Relaxed crystal structures

CuInP2S6 (Cc), relaxed in r2SCAN+rVV10:
{"group": "Cc", "cell": {"a": 6.092, "b": 10.552, "c": 13.713, "beta": 107.19}, "sites": [["Cu", "4a", 0.596, 0.3352, 0.387], ["In", "4a", 0.5007, 0.0017, 0.2512], ["P", "4a", 0.5705, 0.668, 0.3514], ["P", "4a", 0.4526, 0.6672, 0.181], ["S", "4a", 0.281, 0.6529, 0.3979], ["S", "4a", 0.7858, 0.5159, 0.3983], ["S", "4a", 0.739, 0.8363, 0.3956], ["S", "4a", 0.7435, 0.6745, 0.1385], ["S", "4a", 0.2533, 0.823, 0.1428], ["S", "4a", 0.2791, 0.5031, 0.1419]]}

ScIn2P3S12 (I-4), relaxed in r2SCAN+rVV10:
{"group": "I-4", "cell": {"a": 5.762, "c": 26.068}, "sites": [["Sc", "2a", 0, 0, 0], ["In", "4e", 0, 0, 0.3352], ["P", "2c", 0, 0.5, 0.25], ["P", "4f", 0, 0.5, 0.5818], ["S", "8g", 0.3094, 0.2344, 0.0407], ["S", "8g", 0.3117, 0.2374, 0.3769], ["S", "8g", 0.3056, 0.2335, 0.7092]]}

ScIn2P3S12 (C2), no spin, relaxed in r2SCAN+rVV10:
{"group": "I2", "cell": {"a": 5.92, "b": 24.999, "c": 5.796, "beta": 93.68}, "sites": [["Sc", "2a", 0, 0.99, 0], ["In", "2a", 0, 0.3495, 0], ["In", "2a", 0, 0.6739, 0], ["P", "2b", 0.5, 0.2653, 0], ["P", "2b", 0.5, 0.5904, 0], ["P", "2b", 0.5, 0.9347, 0], ["S", "4c", 0.2071, 0.0495, 0.2928], ["S", "4c", 0.6805, 0.9758, 0.2504], ["S", "4c", 0.2403, 0.3927, 0.3308], ["S", "4c", 0.7035, 0.6345, 0.2292], ["S", "4c", 0.2238, 0.7249, 0.3102], ["S", "4c", 0.7023, 0.309, 0.2323]]}

LuIn7P8S32 (I-4), relaxed in r2SCAN+rVV10:
{"group": "I-4", "cell": {"a": 11.441, "c": 17.731}, "sites": [["Lu", "2a", 0, 0, 0], ["In", "2b", 0, 0, 0.5], ["In", "4f", 0, 0.5, 0.0033], ["In", "8g", 0.2544, 0.2513, 0.2532], ["P", "8g", 0.2537, 0.0065, 0.1238], ["P", "8g", 0.248, 0.0003, 0.6266], ["S", "8g", 0.1624, 0.1246, 0.0615], ["S", "8g", 0.1524, 0.1181, 0.5654], ["S", "8g", 0.65, 0.115, 0.0655], ["S", "8g", 0.154, 0.6178, 0.0671], ["S", "8g", 0.4076, 0.3692, 0.3204], ["S", "8g", 0.9029, 0.365, 0.3122], ["S", "8g", 0.4041, 0.8711, 0.3109], ["S", "8g", 0.9018, 0.8694, 0.3137]]}

LuIn7P8S32 (C2), no spin, relaxed in r2SCAN+rVV10:
{"group": "I2", "cell": {"a": 11.543, "b": 17.529, "c": 11.436, "beta": 91.59}, "sites": [["Lu", "2a", 0, 0.978, 0], ["In", "2a", 0, 0.5245, 0], ["In", "2b", 0.5, 0.027, 0], ["In", "2b", 0.5, 0.5202, 0], ["In", "4c", 0.2506, 0.2728, 0.2494], ["In", "4c", 0.7422, 0.7669, 0.2517], ["P", "4c", 0.0017, 0.1397, 0.2407], ["P", "4c", 0.7351, 0.8961, 0.0102], ["P", "4c", -0.0002, 0.6514, 0.2493], ["P", "4c", 0.7532, 0.3983, 0.001], ["S", "4c", 0.1073, 0.0726, 0.1459], ["S", "4c", 0.8222, 0.959, 0.1318], ["S", "4c", 0.1171, 0.5899, 0.157], ["S", "4c", 0.8515, 0.4599, 0.1189], ["S", "4c", 0.1167, 0.0871, 0.6549], ["S", "4c", 0.3579, 0.9552, 0.1153], ["S", "4c", 0.6177, 0.0926, 0.1547], ["S", "4c", 0.8463, 0.9588, 0.6176], ["S", "4c", 0.3632, 0.3443, 0.4128], ["S", "4c", 0.5966, 0.7033, 0.3751], ["S", "4c", 0.3612, 0.3368, 0.9033], ["S", "4c", 0.0963, 0.7137, 0.3683], ["S", "4c", 0.8772, 0.3242, 0.4108], ["S", "4c", 0.6021, 0.7016, 0.8595], ["S", "4c", 0.8695, 0.3394, 0.9032], ["S", "4c", 0.0989, 0.7121, 0.8688]]}

LuIn4P5S20 (C2), relaxed in r2SCAN+rVV10:
{"group": "I2", "cell": {"a": 13.226, "b": 8.695, "c": 12.602, "beta": 91.08}, "sites": [["Lu", "2a", 0, 0.91, 0], ["In", "4c", 0.7991, -0.0127, 0.3987], ["In", "4c", 0.4079, -0.0032, 0.2051], ["P", "4c", 0.8992, 0.2343, 0.1925], ["P", "4c", 0.2825, 0.2501, 0.4029], ["P", "2b", 0.5, 0.2455, 0], ["S", "4c", 0.0217, 0.103, 0.1605], ["S", "4c", 0.8069, 0.8795, 0.034], ["S", "4c", 0.8367, 0.1066, 0.5758], ["S", "4c", 0.234, 0.1254, 0.7713], ["S", "4c", 0.4235, 0.1484, 0.3783], ["S", "4c", 0.6285, 0.1248, 0.9682], ["S", "4c", 0.6343, 0.8626, 0.4399], ["S", "4c", 0.0333, 0.8661, 0.6357], ["S", "4c", 0.2449, 0.8634, 0.2376], ["S", "4c", 0.4307, 0.8643, 0.826]]}

ZnInPO4 (Pna21), relaxed in r2SCAN+rVV10:
{"group": "Pna2_1", "cell": {"a": 9.957, "b": 8.269, "c": 4.993}, "sites": [["Zn", "4a", 0.1461, 0.1062, 0], ["In", "4a", 0.0364, 0.3493, 0.4672], ["P", "4a", 0.1671, 0.9071, 0.5096], ["O", "4a", 0.0361, 0.8206, 0.5965], ["O", "4a", 0.1675, 0.0818, 0.6205], ["O", "4a", 0.1777, 0.9129, 0.2032], ["O", "4a", 0.2144, 0.3117, 0.1294]]}

BeInPO4 (Pna21), relaxed in r2SCAN+rVV10:
{"group": "Pna2_1", "cell": {"a": 9.462, "b": 7.849, "c": 4.724}, "sites": [["Be", "4a", 0.1442, 0.1166, 0], ["In", "4a", 0.0511, 0.3642, 0.4804], ["P", "4a", 0.166, 0.9168, 0.5028], ["O", "4a", 0.0203, 0.8364, 0.554], ["O", "4a", 0.1784, 0.0845, 0.6709], ["O", "4a", 0.1904, 0.9537, 0.1874], ["O", "4a", 0.2209, 0.2912, 0.1083]]}

MgInPO4 (Pna21), relaxed in r2SCAN:
{"group": "Pna2_1", "cell": {"a": 9.989, "b": 8.68, "c": 5.07}, "sites": [["Mg", "4a", 0.1471, 0.1, 0], ["In", "4a", 0.0366, 0.3483, 0.4225], ["P", "4a", 0.1698, 0.9026, 0.5072], ["O", "4a", 0.0335, 0.8285, 0.5858], ["O", "4a", 0.1797, 0.063, 0.6334], ["O", "4a", 0.1794, 0.9169, 0.2074], ["O", "4a", 0.2184, 0.2969, 0.115]]}

LuIn5P6S24 (P-4), no spin, relaxed in r2SCAN+rVV10:
{"group": "P-4", "cell": {"a": 5.726, "c": 26.616}, "sites": [["Lu", "1a", 0, 0, 0], ["In", "1d", 0.5, 0.5, 0.5], ["In", "2e", 0, 0, 0.3333], ["In", "2f", 0.5, 0.5, 0.1655], ["P", "2g", 0, 0.5, 0.0843], ["P", "2g", 0, 0.5, 0.4166], ["P", "2g", 0, 0.5, 0.7503], ["S", "4h", 0.1858, 0.2588, 0.125], ["S", "4h", 0.1934, 0.264, 0.4568], ["S", "4h", 0.1946, 0.2647, 0.7904], ["S", "4h", 0.236, 0.6934, 0.3764], ["S", "4h", 0.2355, 0.6941, 0.7101], ["S", "4h", 0.2417, 0.6823, 0.0438]]}

LuIn5P6S24 (C2), no spin, relaxed in r2SCAN+rVV10:
{"group": "C2", "cell": {"a": 8.011, "b": 26.02, "c": 8.351, "beta": 89.57}, "sites": [["Lu", "2a", 0, 0.985, 0], ["In", "2a", 0, 0.3463, 0], ["In", "2a", 0, 0.6719, 0], ["In", "2b", 0, 0.1728, 0.5], ["In", "2b", 0, 0.5119, 0.5], ["In", "2b", 0, 0.8383, 0.5], ["P", "4c", 0.2439, 0.0901, 0.7533], ["P", "4c", 0.2508, 0.4261, 0.7289], ["P", "4c", 0.2491, 0.7592, 0.7572], ["S", "4c", 0.2571, 0.046, 0.9542], ["S", "4c", 0.9615, 0.9676, 0.6979], ["S", "4c", 0.2787, 0.3918, 0.9526], ["S", "4c", 0.9655, 0.3016, 0.7383], ["S", "4c", 0.2707, 0.7185, 0.9648], ["S", "4c", 0.9629, 0.631, 0.7342], ["S", "4c", 0.2689, 0.2202, 0.4556], ["S", "4c", 0.9694, 0.1333, 0.2293], ["S", "4c", 0.275, 0.5539, 0.4642], ["S", "4c", 0.9683, 0.4656, 0.2414], ["S", "4c", 0.2804, 0.8787, 0.4626], ["S", "4c", 0.9686, 0.8001, 0.2268]]}

InPS4 (Pc), relaxed in r2SCAN+rVV10:
{"group": "Pn", "cell": {"a": 5.957, "b": 6.048, "c": 7.949, "beta": 88.91}, "sites": [["In", "2a", 0, 0.8177, 0.125], ["P", "2a", 0.0108, 0.3235, 0.3752], ["S", "2a", 0.3531, 0.2869, 0.3464], ["S", "2a", 0.8692, 0.2105, 0.1596], ["S", "2a", 0.9045, 0.6447, 0.3992], ["S", "2a", 0.9205, 0.1639, 0.5928]]}

ScIn4P5S20 (C2), no spin, relaxed in r2SCAN+rVV10:
{"group": "I2", "cell": {"a": 13.147, "b": 8.665, "c": 12.575, "beta": 90.99}, "sites": [["Sc", "2a", 0, 0.91, 0], ["In", "4c", 0.7988, -0.0146, 0.3984], ["In", "4c", 0.4074, -0.0058, 0.2061], ["P", "4c", 0.8986, 0.2287, 0.1903], ["P", "4c", 0.286, 0.2499, 0.4024], ["P", "2b", 0.5, 0.2423, 0], ["S", "4c", 0.0208, 0.0946, 0.156], ["S", "4c", 0.8135, 0.8802, 0.0333], ["S", "4c", 0.8356, 0.1097, 0.5746], ["S", "4c", 0.2359, 0.1221, 0.7721], ["S", "4c", 0.4268, 0.1467, 0.3783], ["S", "4c", 0.6291, 0.1205, 0.9683], ["S", "4c", 0.634, 0.8595, 0.4415], ["S", "4c", 0.0326, 0.864, 0.6358], ["S", "4c", 0.2423, 0.8631, 0.2383], ["S", "4c", 0.432, 0.8558, 0.825]]}

LuIn8P9S36 (I-4), relaxed in r2SCAN+rVV10:
{"group": "I-4", "cell": {"a": 5.702, "c": 80.334}, "sites": [["Lu", "2a", 0, 0, 0], ["In", "4e", 0, 0, 0.1112], ["In", "4e", 0, 0, 0.2222], ["In", "4e", 0, 0, 0.3333], ["In", "4e", 0, 0, 0.4447], ["P", "2d", 0, 0.5, 0.75], ["P", "4f", 0, 0.5, 0.0833], ["P", "4f", 0, 0.5, 0.1945], ["P", "4f", 0, 0.5, 0.5282], ["P", "4f", 0, 0.5, 0.6389], ["S", "8g", 0.3173, 0.2425, 0.0147], ["S", "8g", 0.3065, 0.2372, 0.1256], ["S", "8g", 0.3065, 0.2371, 0.2366], ["S", "8g", 0.3065, 0.2371, 0.3477], ["S", "8g", 0.314, 0.2421, 0.4583], ["S", "8g", 0.3054, 0.2364, 0.57], ["S", "8g", 0.3064, 0.2371, 0.6811], ["S", "8g", 0.3064, 0.2371, 0.7922], ["S", "8g", 0.3058, 0.2367, 0.9033]]}

LuIn11P12S48 (P2), no spin, relaxed in r2SCAN+rVV10:
{"group": "P2", "cell": {"a": 8.007, "b": 26.587, "c": 8.16, "beta": 89.81}, "sites": [["Lu", "1a", 0, 0.981, 0], ["In", "1d", 0.5, 0.0027, 0.5], ["In", "1b", 0, 0.1635, 0.5], ["In", "1c", 0.5, 0.1641, 0], ["In", "1a", 0, 0.331, 0], ["In", "1d", 0.5, 0.3313, 0.5], ["In", "1b", 0, 0.4983, 0.5], ["In", "1c", 0.5, 0.4987, 0], ["In", "1a", 0, 0.6652, 0], ["In", "1d", 0.5, 0.6663, 0.5], ["In", "1b", 0, 0.8307, 0.5], ["In", "1c", 0.5, 0.8384, 0], ["P", "2e", 0.2455, 0.0808, 0.7538], ["P", "2e", 0.75, 0.2485, 0.7497], ["P", "2e", 0.2499, 0.4158, 0.7503], ["P", "2e", 0.7504, 0.5831, 0.7489], ["P", "2e", 0.2501, 0.7507, 0.7569], ["P", "2e", 0.7502, 0.9163, 0.7311], ["S", "2e", 0.263, 0.0373, 0.9588], ["S", "2e", 0.9615, 0.9566, 0.6977], ["S", "2e", 0.7747, 0.044, 0.4664], ["S", "2e", 0.4679, 0.9554, 0.2389], ["S", "2e", 0.2723, 0.2082, 0.4629], ["S", "2e", 0.9695, 0.1221, 0.2265], ["S", "2e", 0.7714, 0.2089, 0.964], ["S", "2e", 0.4627, 0.1214, 0.7318], ["S", "2e", 0.2718, 0.3758, 0.9636], ["S", "2e", 0.9664, 0.2891, 0.7286], ["S", "2e", 0.7718, 0.376, 0.4634], ["S", "2e", 0.4665, 0.2892, 0.2294], ["S", "2e", 0.2719, 0.543, 0.4639], ["S", "2e", 0.9666, 0.4565, 0.2287], ["S", "2e", 0.7718, 0.5435, 0.9631], ["S", "2e", 0.4663, 0.4565, 0.7294], ["S", "2e", 0.2726, 0.7096, 0.9673], ["S", "2e", 0.9667, 0.6238, 0.7278], ["S", "2e", 0.7695, 0.712, 0.4598], ["S", "2e", 0.4661, 0.6238, 0.2301], ["S", "2e", 0.281, 0.8697, 0.4649], ["S", "2e", 0.9674, 0.7906, 0.2245], ["S", "2e", 0.7788, 0.8822, 0.9581], ["S", "2e", 0.4665, 0.7918, 0.7364]]}

YIn6P7S28 (I-4), relaxed in r2SCAN:
{"group": "I-4", "cell": {"a": 5.812, "c": 62.808}, "sites": [["Y", "2a", 0, 0, 0], ["In", "4e", 0, 0, 0.1433], ["In", "4e", 0, 0, 0.2856], ["In", "4e", 0, 0, 0.4283], ["P", "2c", 0, 0.5, 0.25], ["P", "4f", 0, 0.5, 0.1076], ["P", "4f", 0, 0.5, 0.5372], ["P", "4f", 0, 0.5, 0.6788], ["S", "8g", 0.3219, 0.2368, 0.0198], ["S", "8g", 0.305, 0.2286, 0.1618], ["S", "8g", 0.305, 0.2286, 0.3041], ["S", "8g", 0.3146, 0.2349, 0.4454], ["S", "8g", 0.3038, 0.2279, 0.5905], ["S", "8g", 0.3049, 0.2285, 0.7329], ["S", "8g", 0.3043, 0.2281, 0.8753]]}

LuIn6P7S28 (I-4), relaxed in r2SCAN+rVV10:
{"group": "I-4", "cell": {"a": 5.715, "c": 62.289}, "sites": [["Lu", "2a", 0, 0, 0], ["In", "4e", 0, 0, 0.1429], ["In", "4e", 0, 0, 0.2857], ["In", "4e", 0, 0, 0.429], ["P", "2c", 0, 0.5, 0.25], ["P", "4f", 0, 0.5, 0.1071], ["P", "4f", 0, 0.5, 0.5362], ["P", "4f", 0, 0.5, 0.6786], ["S", "8g", 0.3175, 0.242, 0.0188], ["S", "8g", 0.3066, 0.2365, 0.1614], ["S", "8g", 0.3065, 0.2365, 0.3042], ["S", "8g", 0.3141, 0.2416, 0.4464], ["S", "8g", 0.3054, 0.2358, 0.5899], ["S", "8g", 0.3065, 0.2365, 0.7328], ["S", "8g", 0.3059, 0.2361, 0.8757]]}
